Relaxed structures from a DFT study of the aqueous cleavage of the Hf-O bond of Hf(OH)3-OZr(OH)3 (a cluster model of doped or mixed HfO2) by water; 3 further explicit waters, hydrolysis

They can include metastable forms and fragments. Learned potentials proposed many of the starting structures.

The reactants' complex (14 H, 1 Hf, 11 O and 1 Zr atoms, singlet), relaxed in B3LYP-D4 in a continuum of water:
27
pbc="F F F"
O -3.823 -0.321 -1.057
Zr -2.104 0.323 -0.367
O -2.189 -0.668 1.43
O -0.97 -0.492 -1.897
O -0.127 0.941 0.391
Hf 1.732 -0.007 0.959
O 2.15 1.431 2.298
O 3.024 -1.385 1.657
O 2.831 0.737 -0.592
O 1.156 1.133 -2.801
O 0.219 -1.088 2.271
O 1.041 -1.541 -0.601
O -2.5 2.298 -0.391
H -4.647 -0.665 -1.416
H -2.878 -1.329 1.59
H -1.414 -1.017 -2.58
H 0.01 1.894 0.272
H 2.879 -2.174 2.196
H 3.405 1.504 -0.458
H 0.372 0.601 -2.544
H 1.773 1.018 -2.041
H 0.381 -2.02 2.477
H -0.757 -0.999 2.005
H 1.729 -1.901 -1.182
H 0.289 -1.226 -1.194
H -3.336 2.639 -0.74
H 1.757 2.314 2.316

The products' complex (14 H, 1 Hf, 11 O and 1 Zr atoms, singlet), relaxed in B3LYP-D4 in a continuum of water:
27
pbc="F F F"
O 0.085 2.112 0.089
Zr 1.691 1.124 0.932
O 0.965 1.504 2.81
O 2.049 0.644 -1.283
O 1.722 -0.841 1.179
Hf -1.179 -1.745 -1.165
O 0.457 -1.155 -2.265
O -0.867 -3.719 -1.337
O -0.932 -1.653 0.815
O -1.507 0.309 2.694
O -2.979 -1.761 -2.077
O -1.575 0.49 -1.056
O 3.404 2.146 0.981
H -0.43 2.672 0.689
H 0.89 2.402 3.164
H 2.068 1.391 -1.901
H -2.112 0.975 2.334
H -1.018 -4.312 -2.084
H 0.86 -1.307 1.07
H -0.639 0.78 2.787
H -1.214 -0.955 1.45
H -3.592 -1.013 -2.057
H 1.433 -0.054 -1.692
H -1.921 0.93 -1.847
H -0.924 1.138 -0.615
H 4.283 1.749 1.073
H 0.982 -1.851 -2.688
